Relaxed structures: Fm-3m RbCl(100) on Aea2 Si2CN4(100)

5 cells of RbCl(100) on 3 of Si2CN4(100), with [031] along [01-3]; the film is strained by −1.0% and −4.9% in the plane and +0.7% along its normal. The learned potential PET-MAD placed the film on the substrate, for up to three pairs of terminations. DFT then relaxed up to 6 Å on each side of the interface, with the rest of the substrate held and the rest of the film rigid, and the same atoms of each slab alone.

The interface (21 C, 30 Cl, 84 N, 30 Rb and 42 Si atoms), relaxed in r2SCAN+rVV10:
207
Lattice="7.2527 6.9684 0 -7.2527 6.9684 0 0 0 50.4" pbc="T T F"
N -0.733 2.68 6.894
N -3.151 9.649 6.894
N 1.685 9.649 6.894
N -5.366 7.804 7.32
N -0.531 7.804 7.32
N 4.304 7.804 7.32
Si -2.223 2.332 7.388
N -4.987 5.424 7.381
N -0.152 5.425 7.381
N 4.683 5.424 7.381
C -5.122 6.603 7.35
C -0.287 6.603 7.35
C 4.548 6.603 7.35
Si -4.64 9.3 7.388
Si 0.195 9.3 7.388
Si -0.022 3.79 7.91
Si -2.439 10.758 7.91
Si 2.396 10.758 7.91
N -3.172 3.497 8.187
N 1.663 3.497 8.187
N -0.755 10.465 8.187
N -0.738 3.741 9.526
N -3.155 10.709 9.526
N 1.68 10.709 9.526
Si -2.417 4.102 9.645
Si 2.419 4.102 9.645
Si 0.001 11.07 9.645
N -2.688 5.763 9.828
N 2.147 5.763 9.828
N -0.27 12.732 9.828
C -2.635 6.93 10.127
C 2.201 6.93 10.127
C 7.036 6.93 10.127
N -0.228 1.131 10.414
N -2.646 8.1 10.414
N 2.189 8.1 10.414
Si 0.004 2.788 10.753
Si -2.413 9.756 10.753
Si 2.422 9.756 10.753
N -3.163 3.189 10.913
N 1.672 3.189 10.913
N -0.746 10.158 10.913
N -0.737 3.167 12.264
N -3.154 10.136 12.264
N 1.681 10.136 12.264
Si -2.412 2.816 12.418
Si 2.423 2.816 12.418
Si 0.005 9.784 12.418
N -5.109 8.164 12.803
N -0.274 8.164 12.803
N 4.561 8.164 12.803
C -5.077 6.968 12.944
C -0.242 6.968 12.944
C 4.593 6.968 12.944
N -5.109 5.772 13.085
N -0.274 5.772 13.085
N 4.561 5.772 13.085
Si 0.005 4.153 13.47
Si -2.412 11.121 13.47
Si 2.423 11.121 13.47
N -3.154 3.801 13.624
N 1.681 3.801 13.624
N -0.737 10.769 13.624
N -0.737 3.801 14.987
N -3.154 10.769 14.987
N 1.681 10.769 14.987
Si -2.412 4.153 15.142
Si 2.423 4.153 15.142
Si 0.005 11.121 15.142
N -2.692 5.772 15.526
N 2.144 5.772 15.526
N -0.274 12.741 15.526
C -2.66 6.968 15.668
C 2.175 6.968 15.668
C 7.01 6.968 15.668
N -0.274 1.196 15.809
N -2.692 8.164 15.809
N 2.144 8.164 15.809
Si 0.005 2.816 16.193
Si -2.412 9.784 16.193
Si 2.423 9.784 16.193
N -3.154 3.167 16.348
N 1.681 3.167 16.348
N -0.737 10.136 16.348
N -0.737 3.167 17.711
N -3.154 10.136 17.711
N 1.681 10.136 17.711
Si -2.412 2.816 17.865
Si 2.423 2.816 17.865
Si 0.005 9.784 17.865
N -5.109 8.164 18.25
N -0.274 8.164 18.25
N 4.561 8.164 18.25
C -5.077 6.968 18.391
C -0.242 6.968 18.391
C 4.593 6.968 18.391
N -5.109 5.772 18.532
N -0.274 5.772 18.532
N 4.561 5.772 18.532
Si 0.005 4.153 18.917
Si -2.412 11.121 18.917
Si 2.423 11.121 18.917
N -3.154 3.801 19.071
N 1.681 3.801 19.071
N -0.737 10.769 19.071
N -0.737 3.799 20.442
N -3.159 10.743 20.432
N 1.675 10.754 20.414
Si -2.408 4.202 20.578
Si 2.426 4.169 20.58
Si 0.007 11.168 20.573
N 2.216 5.826 20.894
N -2.679 5.853 20.918
N -0.205 12.831 20.887
C -2.646 7.023 21.224
C 2.199 6.993 21.175
C 7.037 7.025 21.204
N -0.274 1.219 21.534
N 2.128 8.163 21.473
N -2.674 8.186 21.553
Si 2.429 9.813 21.647
Si -0.004 2.888 21.729
Si -2.408 9.868 21.725
N -3.15 3.228 21.791
N 1.684 3.235 21.821
N -0.734 10.226 21.797
N 1.681 10.41 23.104
N -0.753 3.41 23.223
N -3.145 10.418 23.209
Si -2.445 3.121 23.401
Si 2.411 3.198 23.413
N -0.208 6.112 23.4
Si -0.005 10.137 23.382
C -0.155 7.305 23.605
Si -4.638 4.631 23.846
N -5.348 6.129 23.85
C -5.127 7.331 23.904
N -0.173 8.482 23.861
N 4.544 8.478 23.931
C 4.563 7.278 24.01
N -5 8.515 23.991
Si 0.127 4.606 24.126
N 4.457 6.079 24.158
Si -2.277 11.436 24.315
N -3.173 4.263 24.404
N 1.678 4.221 24.48
N -0.677 11.165 24.476
Cl -0.637 4.942 26.158
Cl -3.047 10.929 26.345
Rb 2.493 6.619 26.374
Rb -1.746 8.024 26.416
Rb 1.142 2.259 26.784
Rb -0.019 12.195 27.053
Rb -3.343 3.568 27.204
Cl -4.419 6.593 27.228
Cl 5.509 7.843 27.215
Cl 1.053 9.227 27.239
Cl 1.191 2.4 30.171
Cl 2.616 6.449 30.187
Cl -1.717 7.916 30.228
Rb -0.283 5.155 30.337
Rb -3.128 10.695 30.274
Cl -3.143 3.746 30.419
Rb -4.618 6.551 30.375
Rb 5.524 7.882 30.354
Rb 1.2 9.259 30.378
Cl -0.248 12.067 30.368
Rb 1.19 2.329 33.615
Rb -3.162 3.723 33.615
Cl -0.261 5.116 33.615
Cl -4.612 6.51 33.615
Rb 2.641 6.51 33.615
Rb -1.711 7.904 33.615
Cl 5.542 7.904 33.615
Cl 1.19 9.297 33.615
Cl -3.162 10.691 33.615
Rb -0.261 12.085 33.615
Cl 1.19 2.329 36.913
Cl -3.162 3.723 36.913
Rb -0.261 5.116 36.913
Rb -4.612 6.51 36.913
Cl 2.641 6.51 36.913
Cl -1.711 7.904 36.913
Rb 5.542 7.904 36.913
Rb 1.19 9.297 36.913
Rb -3.162 10.691 36.913
Cl -0.261 12.085 36.913
Rb 1.199 2.338 40.215
Rb -3.153 3.732 40.215
Cl -0.254 5.126 40.227
Cl -4.606 6.52 40.227
Rb 2.649 6.519 40.215
Rb -1.702 7.913 40.215
Cl 5.548 7.913 40.227
Cl 1.196 9.307 40.227
Cl -3.155 10.701 40.227
Rb -0.252 12.094 40.215
Cl 1.188 2.337 43.493
Cl -3.164 3.731 43.493
Rb -0.262 5.124 43.493
Rb -4.613 6.517 43.493
Cl 2.638 6.519 43.493
Cl -1.713 7.912 43.493
Rb 5.54 7.911 43.493
Rb 1.189 9.305 43.493
Rb -3.163 10.698 43.493
Cl -0.263 12.093 43.493

The strained slab of Fm-3m RbCl(100) alone (30 Cl and 30 Rb atoms), relaxed in r2SCAN+rVV10:
60
Lattice="7.2527 6.9684 0 -7.2527 6.9684 0 0 0 30.24" pbc="T T F"
Rb 1.188 2.337 6.89
Rb -3.163 3.735 6.91
Cl -0.263 5.129 6.89
Cl -4.615 6.518 6.893
Rb 2.638 6.521 6.886
Rb -1.718 7.917 6.903
Cl 5.537 7.917 6.895
Cl 1.182 9.308 6.9
Cl -3.167 10.702 6.897
Rb -0.269 12.094 6.898
Cl 1.191 2.33 10.159
Cl -3.158 3.724 10.176
Rb -0.252 5.121 10.165
Rb -4.609 6.508 10.169
Cl 2.644 6.513 10.158
Cl -1.712 7.904 10.168
Rb 5.544 7.905 10.167
Rb 1.191 9.299 10.172
Rb -3.163 10.688 10.175
Cl -0.261 12.085 10.163
Rb 1.193 2.319 13.475
Rb -3.158 3.712 13.475
Cl -0.257 5.106 13.475
Cl -4.609 6.5 13.475
Rb 2.644 6.5 13.475
Rb -1.708 7.893 13.475
Cl 5.545 7.893 13.475
Cl 1.193 9.287 13.475
Cl -3.158 10.681 13.475
Rb -0.257 12.074 13.475
Cl 1.193 2.319 16.774
Cl -3.158 3.712 16.774
Rb -0.257 5.106 16.774
Rb -4.609 6.5 16.774
Cl 2.644 6.5 16.774
Cl -1.708 7.893 16.774
Rb 5.545 7.893 16.774
Rb 1.193 9.287 16.774
Rb -3.158 10.681 16.774
Cl -0.257 12.074 16.774
Rb 1.202 2.328 20.075
Rb -3.15 3.722 20.075
Cl -0.251 5.116 20.087
Cl -4.603 6.51 20.087
Rb 2.652 6.509 20.075
Rb -1.699 7.903 20.075
Cl 5.551 7.903 20.087
Cl 1.2 9.297 20.087
Cl -3.152 10.691 20.087
Rb -0.249 12.084 20.075
Cl 1.191 2.327 23.354
Cl -3.16 3.721 23.354
Rb -0.258 5.113 23.353
Rb -4.61 6.507 23.353
Cl 2.642 6.508 23.354
Cl -1.71 7.902 23.354
Rb 5.544 7.901 23.353
Rb 1.192 9.294 23.353
Rb -3.16 10.688 23.353
Cl -0.259 12.083 23.354
